Relaxed structures from a DFT study of interstitial H in amorphous In-Ga-Zn oxide (In:Ga:Zn = 1:2:1)

They can include metastable forms and reference structures, such as a clean host or a free molecule. Learned potentials proposed many of the starting structures, and made any amorphous part.

A periodic cell (Ga36HIn18O99Zn18, charge +1), relaxed in HSE06:
172
Lattice="12.8322 0 0 0 12.8322 0 0 0 12.8322" pbc="T T T"
Zn 7.555 1.492 0.034
Ga 2.245 12.151 0.002
Zn 2.17 2.307 0.071
O 6.796 7.996 0.134
O 11.85 9.104 0.319
O 9.488 7.078 0.405
O 8.781 10.141 0.48
O 4.57 0.144 0.704
O 5.87 10.348 0.658
O 7.796 12.524 0.676
O 10.626 12.483 0.672
O 12.418 6.323 0.785
O 4.328 8.055 0.806
O 6.381 2.713 0.983
Ga 10.127 2.751 0.958
O 4.319 5.277 1.018
O 1.559 3.712 1.136
O 1.611 7.771 1.231
O 2.921 10.772 1.175
In 12.498 0.146 1.391
O 1.695 0.667 1.375
O 11.804 2.203 1.432
Ga 7.364 9.373 1.369
O 7.322 5.498 1.528
Ga 4.627 11.339 1.584
Ga 9.232 11.689 1.643
In 5.598 6.779 1.932
Zn 5.072 1.6 1.961
Ga 2.231 9.31 2.06
Ga 11.829 9.478 2.108
Ga 0.102 3.457 2.183
Ga 7.326 3.774 2.172
Zn 3.182 4.258 2.247
Zn 8.834 6.584 2.24
O 8.971 2.912 2.385
In 0.318 6.588 2.743
O 7.348 8.02 2.709
O 10.588 10.723 2.721
O 3.733 2.543 2.902
O 0.645 9.889 2.886
O 7.6 10.576 2.933
O 8.756 0.155 3.008
Zn 2.213 1.381 3.11
O 12.156 4.789 3.131
O 11.507 7.942 3.079
O 2.07 5.401 3.436
O 4.85 11.108 3.408
O 12.34 -0.001 3.453
O 3.264 8.739 3.481
O 5.938 0.783 3.681
O 0.691 2.545 3.811
O 6.535 3.75 3.81
O 4.87 6.179 3.789
Ga 7.247 12.232 3.756
O 9.567 6.067 3.914
Ga 9.267 1.637 3.952
Ga 7.589 9.162 4.193
Zn 3.041 6.913 4.302
Ga 11.256 11.537 4.266
O 10.717 2.608 4.543
Zn 10.708 4.587 4.5
Ga 10.398 7.605 4.496
Ga 12.139 1.44 4.599
Ga 4.397 9.565 4.635
O 2.405 0.31 4.706
Zn 0.564 9.323 4.831
In 4.346 12.585 4.835
Ga 5.872 5.142 4.888
O 0.92 7.369 4.9
Ga 6.196 2.209 5.032
In 1.293 4.236 5.006
O 9.133 8.843 5.035
O 10.323 0.072 5.108
O 8.005 1.874 5.298
O 6.109 9.097 5.28
O 11.829 10.353 5.502
O 7.45 11.709 5.491
O 12.447 4.981 5.962
O 3.845 7.975 5.975
O 4.113 10.821 5.972
O 5.589 3.709 6.073
O 6.615 6.375 6.061
O 5.068 1.08 6.219
O 11.152 7.516 6.154
Ga 1.761 0.921 6.316
O 12.746 0.968 6.268
O 2.736 5.329 6.34
O 2.056 2.75 6.44
O 9.476 4.457 6.517
Ga 12.793 6.775 6.487
O 1.342 9.796 6.636
In 9.168 12.2 6.625
Zn 8.947 2.677 6.8
Ga 5.563 7.728 6.761
Zn 9.775 8.815 6.944
Zn 6.737 10.561 6.903
Zn 8.208 5.819 7.062
Ga 2.831 7.008 7.216
Ga 2.777 10.706 7.216
Zn 11.166 4.549 7.435
Ga 2.832 3.955 7.547
O 2.357 12.496 7.516
O 8.689 10.44 7.65
In 12.505 10.407 7.651
O 9.308 1.087 7.843
Ga 5.902 3.606 7.876
O 1.169 7.074 7.922
Ga 5.233 0.604 8.008
O 11.019 11.854 8.012
In 11.599 0.962 8.062
O 8.741 7.426 8.063
O 6.268 8.931 8.054
O 4.397 6.867 8.212
O 6.529 1.928 8.344
O 6.088 11.846 8.263
O 7.122 4.803 8.433
O 11.6 2.981 8.451
O 11.112 9.114 8.536
O 4.255 3.661 8.608
O 11.698 6.01 8.554
O 3.358 10.02 8.831
O 1.767 4.237 9.122
O 0.63 1.254 9.221
Zn 5.216 10.425 9.243
Ga 7.561 8.278 9.271
O 4.055 0.703 9.418
Ga 0.384 3.033 9.403
In 9.852 10.623 9.422
In 10.363 7.28 9.511
O 0.636 11.137 9.538
In 7.975 1.13 9.588
In 2.129 12.681 9.678
O 8.869 2.986 9.861
In 0.413 5.941 9.91
Ga 7.904 4.539 10.042
Ga 4.787 6.949 9.984
O 6.573 7.166 10.326
Zn 3.478 3.998 10.358
O 8.991 8.865 10.398
H 12.246 0.89 10.532
Ga 2.619 9.662 10.533
O 9.17 5.794 10.552
O 8.827 12.262 10.552
O 11.292 1.048 10.657
O 12.516 3.975 10.808
In 10.605 3.193 10.907
O 6.162 10.065 10.88
O 3.971 8.391 10.988
O 4.148 5.648 11.068
O 6.574 0.733 11.224
O 11.628 7.034 11.217
Ga 12.767 10.67 11.248
O 10.947 10.927 11.183
O 3.034 11.312 11.247
O 1.017 9.164 11.329
In 4.51 0.961 11.444
O 1.467 6.578 11.514
O 2.353 0.856 11.648
O 6.947 4.575 11.602
Ga 10.255 12.737 11.746
O 3.956 2.931 11.905
In 7.188 11.506 11.88
In 7.792 6.418 12.108
Ga 5.323 8.95 12.245
O 9.455 1.781 12.338
Zn 10.049 9.047 12.335
Ga 0.286 7.741 12.513
Zn 5.346 4.14 12.573
O 0.43 11.797 12.614
O 10.325 4.271 12.737
Ga 10.922 6.008 12.676
In 3.122 6.631 12.696

A periodic cell (Ga36HIn18O99Zn18, charge +1), relaxed in r2SCAN:
172
Lattice="12.8322 0 0 0 12.8322 0 0 0 12.8322" pbc="T T T"
Zn 7.557 1.504 0.107
O 0.596 11.561 0.072
Zn 2.241 2.263 0.169
O 6.463 8.005 0.231
O 11.801 9.098 0.182
Ga 2.403 12.027 0.216
O 9.37 7.127 0.362
O 8.713 10.137 0.384
O 12.135 6.336 0.629
O 10.659 12.412 0.573
O 5.875 10.464 0.722
O 7.774 12.546 0.771
O 4.641 0.258 0.856
Ga 10.101 2.762 0.89
O 4.032 8.349 0.925
O 6.336 2.769 0.98
O 4.273 5.421 1.013
O 1.507 3.735 1.173
O 1.543 7.631 1.157
In 12.521 0.141 1.341
Ga 7.303 9.379 1.329
O 1.72 0.767 1.401
O 11.756 2.158 1.382
O 7.28 5.592 1.57
O 3.013 10.962 1.639
Ga 9.251 11.691 1.62
Ga 4.763 11.476 1.768
In 5.517 6.925 1.943
Ga 2.488 9.166 1.898
Ga 11.979 9.457 1.966
Zn 5.039 1.752 2.072
Ga 7.273 3.857 2.144
Ga 0.062 3.332 2.215
Zn 3.118 4.377 2.233
O 8.952 3.012 2.341
Zn 8.801 6.649 2.264
In 0.271 6.383 2.412
O 0.823 9.806 2.629
O 10.677 10.647 2.61
O 7.337 8.101 2.745
O 7.743 10.652 2.852
O 8.857 0.197 3.046
O 3.669 2.692 2.966
O 12.03 4.719 3.014
Zn 2.191 1.433 3.173
O 11.849 7.978 3.192
O 12.406 0.045 3.394
O 1.95 5.514 3.465
O 3.232 8.709 3.57
O 5.1 11.125 3.563
O 5.949 0.853 3.691
Ga 7.264 12.286 3.71
Ga 9.2 1.798 3.845
O 6.574 3.778 3.833
O 4.838 6.168 3.785
O 0.621 2.545 3.882
O 9.667 6.207 3.907
Ga 11.386 11.504 4.098
Ga 7.634 9.312 4.184
Zn 3.06 6.882 4.368
Zn 0.755 8.99 4.39
Zn 10.699 4.614 4.476
Ga 10.535 7.72 4.473
O 10.678 2.596 4.596
Ga 12.058 1.343 4.7
Ga 4.428 9.503 4.719
O 2.415 0.383 4.756
Ga 5.867 5.156 4.9
In 4.336 12.584 4.895
In 1.251 4.256 5.034
O 9.231 8.958 4.981
Ga 6.22 2.225 5.077
O 12.347 10.329 5.098
O 10.516 12.736 5.133
O 8.034 1.855 5.297
O 6.191 9.171 5.332
O 7.511 11.67 5.419
O 1.262 7.578 5.579
O 12.369 5.12 5.872
O 3.882 10.785 5.934
O 3.945 8.02 6.012
O 5.619 3.731 6.116
O 6.611 6.388 6.077
O 5.11 1.092 6.241
O 11.294 7.865 6.161
O 12.755 0.932 6.346
O 2.753 5.369 6.304
Ga 1.756 0.989 6.383
O 2.052 2.821 6.44
O 9.426 4.448 6.459
In 9.182 12.204 6.575
Zn 9.032 2.626 6.798
Ga 12.714 6.791 6.759
Ga 5.55 7.665 6.906
Zn 9.44 8.719 6.932
Zn 6.74 10.541 6.86
Zn 8.14 5.733 7.098
Ga 2.702 7.102 7.113
In 12.031 10.007 7.056
Zn 11.138 4.47 7.348
Ga 2.824 10.835 7.392
Ga 2.894 4.012 7.53
O 8.658 10.421 7.626
O 2.612 12.664 7.552
O 1.14 10.126 7.709
O 9.351 1.039 7.841
Ga 5.929 3.596 7.935
O 11.06 11.702 7.893
Ga 5.258 0.622 8.036
O 8.632 7.374 8.085
O 6.262 8.935 8.11
O 4.316 6.843 8.216
O 1.192 7.052 8.151
O 6.123 11.851 8.175
In 11.643 0.826 8.256
O 11.613 2.942 8.332
O 6.582 1.921 8.355
O 11.667 6.037 8.36
O 7.08 4.848 8.53
O 11.006 9.023 8.535
O 4.256 3.575 8.632
H 1.039 10.454 8.676
O 0.819 1.35 8.996
O 3.503 10.149 8.957
O 1.793 4.263 9.082
Ga 0.38 3.06 9.297
Zn 5.336 10.518 9.303
Ga 7.507 8.322 9.371
In 9.896 10.614 9.403
In 10.3 7.236 9.451
O 4.221 0.642 9.565
In 8.047 1.129 9.612
In 2.22 0.065 9.707
O 8.87 3.037 9.798
In 0.415 5.933 9.844
Ga 4.751 6.94 9.987
Ga 7.914 4.56 10.132
O 1.189 11.131 10.062
O 6.551 7.115 10.33
O 11.203 1.03 10.41
Zn 3.396 3.985 10.356
O 8.978 8.878 10.42
O 8.837 12.186 10.53
Ga 2.578 9.764 10.585
O 12.492 4.003 10.692
O 9.158 5.857 10.665
In 10.653 3.033 10.827
O 6.195 10.044 10.928
O 3.874 8.28 11.014
O 4.19 5.578 11.078
O 11.61 7.005 11.069
O 11.1 10.995 11.075
O 6.666 0.747 11.273
O 1.018 9.014 11.358
O 1.408 6.369 11.549
Ga 12.812 10.55 11.507
In 4.635 0.978 11.597
Ga 10.363 12.76 11.62
O 6.937 4.565 11.679
O 2.522 0.596 11.755
O 3.861 2.925 11.948
O 3.507 10.77 11.871
In 7.286 11.485 11.92
In 7.59 6.502 12.166
O 9.431 1.727 12.325
Zn 9.963 8.978 12.308
Ga 4.911 9.365 12.283
Ga 10.686 5.977 12.417
Ga 0.221 7.615 12.403
Zn 5.247 4.228 12.536
O 10.266 4.211 12.607
In 3.111 6.737 12.59

A periodic cell (Ga36HIn18O99Zn18, charge +1), relaxed in HSE06:
172
Lattice="12.8322 0 0 0 12.8322 0 0 0 12.8322" pbc="T T T"
Zn 7.564 1.495 0.104
O 0.583 11.576 0.068
Zn 2.254 2.253 0.177
O 6.466 7.996 0.245
O 11.793 9.1 0.188
Ga 2.391 12.022 0.216
O 9.363 7.114 0.354
O 8.706 10.129 0.397
O 12.135 6.351 0.623
O 10.665 12.412 0.564
O 5.861 10.455 0.746
O 7.786 12.534 0.761
O 4.646 0.248 0.859
Ga 10.111 2.772 0.898
O 4.028 8.337 0.918
O 6.353 2.767 0.983
O 4.262 5.433 0.999
O 1.503 3.726 1.168
O 1.54 7.632 1.151
In 12.515 0.144 1.345
Ga 7.289 9.383 1.335
O 1.707 0.759 1.401
O 11.759 2.159 1.389
O 7.27 5.585 1.585
O 3.005 10.951 1.628
Ga 9.26 11.688 1.61
Ga 4.747 11.472 1.781
In 5.514 6.914 1.93
Ga 2.488 9.158 1.902
Ga 11.985 9.453 1.969
Zn 5.063 1.741 2.075
Ga 0.07 3.328 2.217
Ga 7.275 3.853 2.151
Zn 3.109 4.382 2.224
O 8.957 3.014 2.34
Zn 8.78 6.65 2.269
In 0.269 6.386 2.399
O 0.825 9.794 2.635
O 10.688 10.652 2.608
O 7.327 8.104 2.744
O 3.669 2.688 2.922
O 7.731 10.652 2.869
O 8.87 0.196 3.037
O 12.044 4.721 2.999
Zn 2.197 1.439 3.17
O 11.855 7.974 3.193
O 12.399 0.048 3.394
O 1.938 5.516 3.467
O 3.245 8.699 3.563
O 5.062 11.123 3.575
O 5.96 0.836 3.702
Ga 7.292 12.291 3.725
Ga 9.211 1.797 3.833
O 6.572 3.764 3.834
O 4.848 6.149 3.77
O 0.626 2.554 3.888
O 9.684 6.21 3.894
Ga 11.387 11.506 4.098
Ga 7.627 9.3 4.183
Zn 3.074 6.877 4.359
Zn 0.744 8.998 4.405
Zn 10.716 4.616 4.463
Ga 10.541 7.719 4.473
O 10.687 2.589 4.585
Ga 12.065 1.341 4.704
Ga 4.417 9.509 4.72
O 2.445 0.404 4.76
Ga 5.866 5.142 4.896
In 4.345 12.573 4.916
In 1.251 4.264 5.035
O 9.218 8.935 4.978
Ga 6.233 2.209 5.08
O 12.329 10.331 5.113
O 10.519 12.728 5.139
O 8.047 1.856 5.281
O 6.185 9.183 5.33
O 7.527 11.693 5.434
O 1.272 7.587 5.591
O 12.381 5.132 5.866
O 3.839 10.78 5.928
O 3.95 8.01 6.004
O 5.645 3.714 6.116
O 6.596 6.375 6.079
O 5.125 1.077 6.249
O 11.305 7.869 6.153
O 12.763 0.919 6.344
O 2.75 5.364 6.307
Ga 1.761 0.992 6.374
O 2.038 2.827 6.442
O 9.436 4.444 6.466
In 9.194 12.21 6.582
Zn 9.053 2.616 6.776
Ga 12.724 6.8 6.756
Ga 5.546 7.661 6.902
Zn 9.457 8.719 6.931
Zn 6.758 10.54 6.859
Zn 8.13 5.715 7.094
Ga 2.703 7.099 7.104
In 12.036 10.037 7.071
Zn 11.148 4.489 7.345
Ga 2.82 10.849 7.409
Ga 2.879 4.012 7.533
O 8.676 10.432 7.622
O 2.603 12.676 7.561
O 1.131 10.155 7.726
O 9.343 1.038 7.845
Ga 5.928 3.576 7.936
O 11.062 11.714 7.908
Ga 5.257 0.606 8.048
O 1.199 7.039 8.149
O 8.655 7.355 8.076
O 6.284 8.918 8.104
O 4.312 6.865 8.217
O 6.078 11.82 8.16
In 11.646 0.829 8.262
O 11.63 2.932 8.281
O 6.571 1.904 8.383
O 11.677 6.05 8.363
O 7.086 4.818 8.531
O 10.993 9.032 8.516
O 4.253 3.583 8.617
H 1.039 10.479 8.687
O 0.797 1.345 9.036
O 3.494 10.136 8.958
O 1.786 4.252 9.086
Ga 0.364 3.063 9.279
Ga 7.531 8.281 9.342
Zn 5.337 10.479 9.304
In 10.313 7.241 9.449
In 9.891 10.614 9.403
O 4.214 0.639 9.573
In 8.056 1.139 9.622
In 2.217 0.081 9.717
O 8.865 3.037 9.837
In 0.418 5.934 9.841
Ga 4.745 6.954 9.988
Ga 7.914 4.567 10.138
O 1.201 11.148 10.067
Zn 3.413 3.986 10.35
O 6.546 7.129 10.327
O 11.177 1.047 10.403
O 8.977 8.879 10.401
O 8.833 12.19 10.532
Ga 2.571 9.767 10.586
O 12.462 4.013 10.654
O 9.147 5.874 10.655
In 10.647 3.032 10.848
O 3.87 8.286 11.017
O 6.165 10.078 10.963
O 4.175 5.592 11.069
O 11.604 7.004 11.066
O 11.109 11.015 11.051
O 6.663 0.742 11.274
O 1.002 9.029 11.349
O 1.403 6.392 11.538
Ga 12.814 10.571 11.498
In 4.637 0.969 11.6
Ga 10.364 12.76 11.613
O 6.929 4.597 11.678
O 2.534 0.59 11.761
O 3.877 2.915 11.938
O 3.486 10.763 11.88
In 7.285 11.489 11.922
In 7.586 6.519 12.156
O 9.44 1.736 12.343
Zn 9.95 8.96 12.328
Ga 4.889 9.383 12.295
Ga 10.69 5.981 12.416
Ga 0.217 7.629 12.397
Zn 5.246 4.228 12.54
O 10.286 4.214 12.61
In 3.106 6.745 12.579

A periodic cell (Ga36HIn18O99Zn18, charge +1), relaxed in r2SCAN:
172
Lattice="12.8322 0 0 0 12.8322 0 0 0 12.8322" pbc="T T T"
Zn 7.536 1.498 0.07
Zn 2.252 2.229 0.14
O 0.604 11.545 0.147
O 6.503 7.969 0.209
O 11.846 9.14 0.209
Ga 2.406 12.031 0.217
O 9.427 7.109 0.433
O 8.724 10.129 0.352
O 5.89 10.446 0.618
O 10.666 12.537 0.571
O 7.774 12.528 0.686
O 4.638 0.219 0.821
O 12.284 6.312 0.798
Ga 10.101 2.744 0.934
O 6.356 2.748 0.999
O 4.313 5.395 1.024
O 4.07 8.325 0.966
O 1.574 3.714 1.126
O 1.573 7.68 1.198
Ga 7.319 9.358 1.291
In 12.534 0.192 1.37
O 1.747 0.747 1.407
O 11.797 2.233 1.4
O 7.362 5.569 1.614
O 3.031 10.927 1.594
Ga 9.246 11.742 1.555
Ga 4.786 11.434 1.724
In 5.565 6.893 1.943
Zn 5.063 1.701 2.049
Ga 2.471 9.18 1.951
Ga 11.94 9.543 2.012
Ga 0.106 3.461 2.168
Ga 7.319 3.82 2.168
Zn 3.157 4.333 2.237
O 8.976 2.963 2.396
Zn 8.87 6.652 2.376
O 10.613 10.764 2.546
In 0.305 6.623 2.721
O 7.356 8.082 2.718
O 0.789 9.804 2.717
O 7.65 10.635 2.831
O 8.785 0.2 2.998
O 3.719 2.645 2.966
O 11.511 8.02 2.991
Zn 2.214 1.443 3.176
O 12.201 4.797 3.17
O 12.332 0.078 3.423
O 2.071 5.46 3.446
O 5.053 11.108 3.537
O 5.94 0.824 3.713
O 3.163 8.764 3.656
Ga 7.253 12.26 3.727
O 0.652 2.56 3.828
O 6.569 3.777 3.839
O 4.883 6.239 3.819
Ga 9.244 1.706 3.95
O 9.706 6.263 4.061
Ga 7.567 9.293 4.15
Ga 11.209 11.602 4.096
Zn 3.047 6.884 4.4
Zn 10.716 4.659 4.5
Ga 10.565 7.871 4.537
O 10.688 2.665 4.599
Zn 0.879 9.317 4.608
O 2.385 0.336 4.746
Ga 12.1 1.458 4.659
Ga 4.41 9.544 4.735
Ga 5.886 5.171 4.903
In 4.325 12.594 4.882
In 1.181 4.31 4.984
O 0.832 7.356 4.968
O 9.136 8.981 4.986
O 11.892 10.232 5.04
O 10.337 0.048 5.093
Ga 6.209 2.235 5.071
O 8.01 1.844 5.342
O 6.145 9.096 5.318
O 7.508 11.601 5.436
O 12.312 5.081 5.96
O 5.58 3.738 6.101
O 6.62 6.389 6.107
O 3.861 7.986 6.066
O 4.133 10.825 6.056
O 12.689 0.921 6.31
O 5.085 1.09 6.252
O 11.215 7.962 6.32
Ga 1.696 0.954 6.364
O 1.984 2.8 6.378
O 2.686 5.381 6.356
O 1.329 9.833 6.532
O 9.337 4.434 6.632
Ga 12.713 6.823 6.601
In 9.185 12.14 6.606
Zn 8.956 2.61 6.885
Ga 5.563 7.696 6.872
Zn 9.231 8.656 6.863
Zn 6.631 10.567 6.85
In 12.188 10.039 7.064
Zn 8.087 5.757 7.224
Ga 2.824 7.018 7.3
Ga 2.723 10.726 7.261
Zn 11.076 4.526 7.432
Ga 2.788 3.953 7.516
O 2.401 12.53 7.524
O 8.78 10.367 7.706
O 9.345 0.979 7.864
Ga 5.844 3.59 7.921
O 11.149 11.669 7.897
Ga 5.283 0.604 8.028
O 1.155 7.152 8
O 6.263 8.968 8.085
O 8.62 7.43 8.178
In 11.626 0.859 8.253
O 4.405 6.811 8.275
O 6.197 11.862 8.251
O 6.563 1.937 8.35
O 11.573 2.967 8.364
O 11.651 6.091 8.434
O 4.163 3.498 8.603
O 6.924 4.871 8.578
O 11.557 9.047 8.894
O 3.383 10.049 8.861
O 0.82 1.398 8.971
O 1.733 4.301 9.089
Zn 5.207 10.515 9.245
Ga 0.323 3.079 9.349
In 9.997 10.638 9.445
O 4.176 0.54 9.504
In 10.235 7.173 9.548
Ga 7.428 8.508 9.528
H 12.32 9.02 9.5
In 8.022 1.101 9.6
In 2.151 0.02 9.66
O 8.806 3.027 9.775
In 0.378 5.963 9.865
Ga 7.822 4.535 10.126
Ga 4.824 6.896 10.056
O 1.153 11.12 10.094
Zn 3.375 3.975 10.341
O 11.19 1.11 10.402
O 6.612 7.114 10.375
O 9.087 8.902 10.417
Ga 2.511 9.766 10.536
O 8.866 12.196 10.524
O 12.444 4.039 10.731
O 9.109 5.769 10.656
In 10.573 3.118 10.842
O 6.291 9.945 10.768
O 3.879 8.244 11.015
O 4.182 5.54 11.099
O 11.133 11.08 11.113
O 6.638 0.701 11.237
O 11.571 6.986 11.193
O 0.939 8.973 11.279
In 4.606 0.923 11.536
Ga 10.375 0.002 11.614
O 1.413 6.393 11.552
Ga 12.821 10.571 11.567
O 2.5 0.566 11.727
O 6.918 4.528 11.714
O 3.534 10.731 11.803
In 7.301 11.437 11.848
O 3.872 2.88 11.906
In 7.668 6.421 12.231
O 9.407 1.787 12.32
Ga 4.889 9.307 12.267
Zn 10.008 8.927 12.377
Ga 0.25 7.617 12.495
Zn 5.234 4.177 12.552
Ga 10.818 5.968 12.639
In 3.115 6.707 12.635
O 10.265 4.24 12.695

A periodic cell (Ga36HIn18O99Zn18, charge +1), relaxed in HSE06:
172
Lattice="12.8322 0 0 0 12.8322 0 0 0 12.8322" pbc="T T T"
Zn 7.538 1.495 0.082
Zn 2.243 2.22 0.143
O 0.568 11.562 0.125
O 6.497 7.947 0.236
O 11.833 9.13 0.232
Ga 2.371 12.02 0.211
O 9.413 7.096 0.423
O 8.694 10.117 0.361
O 10.654 12.512 0.576
O 5.848 10.437 0.701
O 7.776 12.523 0.699
O 4.649 0.228 0.828
O 12.279 6.321 0.787
Ga 10.102 2.754 0.939
O 4.045 8.336 0.932
O 6.36 2.758 1
O 4.283 5.416 1.006
O 1.547 3.696 1.129
O 1.555 7.702 1.197
Ga 7.28 9.355 1.296
In 12.511 0.182 1.378
O 1.713 0.738 1.403
O 11.781 2.221 1.417
O 7.328 5.558 1.616
O 3.006 10.95 1.615
Ga 9.238 11.718 1.567
Ga 4.755 11.458 1.758
In 5.542 6.892 1.927
Ga 2.465 9.194 1.957
Ga 11.955 9.529 2.027
Zn 5.077 1.705 2.061
Ga 0.1 3.436 2.187
Ga 7.309 3.821 2.176
Zn 3.136 4.336 2.215
O 8.966 2.962 2.39
Zn 8.815 6.642 2.362
O 10.621 10.745 2.559
In 0.312 6.591 2.69
O 7.329 8.081 2.72
O 0.792 9.824 2.737
O 3.7 2.643 2.931
O 7.655 10.631 2.854
O 8.795 0.186 3.009
O 11.574 8.01 3.027
O 12.189 4.789 3.148
Zn 2.206 1.435 3.167
O 12.327 0.064 3.426
O 2.05 5.448 3.446
O 3.215 8.759 3.623
O 5.042 11.134 3.564
O 5.951 0.822 3.732
Ga 7.262 12.255 3.744
O 0.645 2.555 3.849
O 6.562 3.762 3.844
O 4.87 6.215 3.796
Ga 9.241 1.709 3.924
O 9.7 6.23 4.015
Ga 7.572 9.272 4.147
Ga 11.21 11.586 4.104
Zn 3.035 6.898 4.379
Zn 10.725 4.639 4.495
Ga 10.556 7.811 4.514
O 10.69 2.637 4.588
Zn 0.837 9.319 4.625
Ga 12.095 1.431 4.672
Ga 4.415 9.561 4.727
O 2.414 0.358 4.755
Ga 5.862 5.152 4.89
In 4.338 12.601 4.915
In 1.209 4.293 4.992
O 0.902 7.371 4.977
O 9.143 8.932 4.956
O 10.353 0.027 5.11
Ga 6.228 2.223 5.085
O 11.89 10.253 5.098
O 8.029 1.849 5.331
O 6.149 9.106 5.317
O 7.526 11.626 5.456
O 12.358 5.092 5.948
O 5.603 3.723 6.107
O 6.608 6.371 6.085
O 3.869 7.985 6.051
O 4.12 10.825 6.054
O 12.699 0.913 6.324
O 5.114 1.079 6.277
O 11.233 7.91 6.277
Ga 1.702 0.955 6.364
O 1.987 2.799 6.4
O 2.71 5.365 6.358
O 9.408 4.422 6.586
Ga 12.763 6.839 6.567
O 1.331 9.862 6.557
In 9.194 12.157 6.616
Zn 9.025 2.597 6.84
Ga 5.565 7.695 6.838
Zn 9.355 8.668 6.839
Zn 6.658 10.561 6.846
Zn 8.104 5.704 7.142
In 12.229 10.127 7.107
Ga 2.839 7.011 7.28
Ga 2.734 10.743 7.275
Zn 11.131 4.538 7.425
Ga 2.799 3.954 7.527
O 2.407 12.546 7.534
O 8.829 10.356 7.672
O 9.346 0.984 7.875
Ga 5.863 3.575 7.925
O 11.149 11.694 7.945
O 1.175 7.134 7.985
Ga 5.298 0.584 8.055
O 8.698 7.369 8.099
O 6.306 8.94 8.066
O 6.183 11.829 8.244
In 11.637 0.862 8.28
O 11.598 2.958 8.345
O 4.413 6.844 8.267
O 6.559 1.925 8.392
O 6.987 4.836 8.546
O 11.679 6.079 8.466
O 4.184 3.529 8.605
O 11.555 9.062 8.866
O 3.379 10.068 8.872
O 0.807 1.383 9.02
O 1.741 4.292 9.095
Ga 0.333 3.076 9.343
Ga 7.539 8.319 9.34
Zn 5.226 10.484 9.262
In 9.963 10.639 9.449
O 4.18 0.539 9.523
In 10.278 7.162 9.548
H 12.308 9.018 9.478
In 8.039 1.127 9.625
In 2.164 0.025 9.672
O 8.829 3.034 9.825
In 0.396 5.949 9.873
Ga 7.839 4.543 10.127
Ga 4.8 6.959 10.051
O 1.133 11.141 10.069
Zn 3.406 4.002 10.344
O 9.06 8.881 10.337
O 11.167 1.095 10.417
O 6.591 7.162 10.352
Ga 2.473 9.768 10.522
O 8.838 12.196 10.534
O 9.077 5.823 10.642
O 12.446 4.026 10.721
In 10.597 3.091 10.869
O 6.107 10.076 10.912
O 3.836 8.283 11.004
O 4.17 5.593 11.085
O 11.099 11.062 11.111
O 6.634 0.734 11.25
O 11.563 6.983 11.201
O 0.882 8.988 11.24
In 4.605 0.943 11.549
O 1.406 6.424 11.549
Ga 12.806 10.599 11.534
Ga 10.35 12.817 11.626
O 2.509 0.573 11.734
O 6.9 4.576 11.691
O 3.41 10.733 11.845
O 3.878 2.893 11.905
In 7.259 11.467 11.875
In 7.647 6.458 12.204
O 9.415 1.782 12.342
Ga 4.82 9.396 12.27
Zn 9.994 8.922 12.42
Ga 0.234 7.637 12.49
Zn 5.234 4.195 12.558
Ga 10.812 5.97 12.641
In 3.109 6.744 12.616
O 10.28 4.236 12.685
